Relaxed crystal structures

K2Pd3Te4 (Fddd), relaxed in r2SCAN:
{"group": "Fddd", "origin": 2, "cell": {"a": 6.827, "b": 11.584, "c": 27.7}, "sites": [["K", "16g", 0.125, 0.125, 0.5555], ["Pd", "8a", 0.125, 0.125, 0.125], ["Pd", "16g", 0.125, 0.125, 0.3732], ["Te", "32h", 0.1152, 0.2935, 0.0612]]}

Rb2Pd3Te4 (Fddd), relaxed in r2SCAN:
{"group": "Fddd", "origin": 2, "cell": {"a": 6.852, "b": 11.813, "c": 28.556}, "sites": [["Rb", "16g", 0.125, 0.125, 0.5547], ["Pd", "8a", 0.125, 0.125, 0.125], ["Pd", "16g", 0.125, 0.125, 0.3738], ["Te", "32h", 0.1186, 0.2922, 0.0638]]}
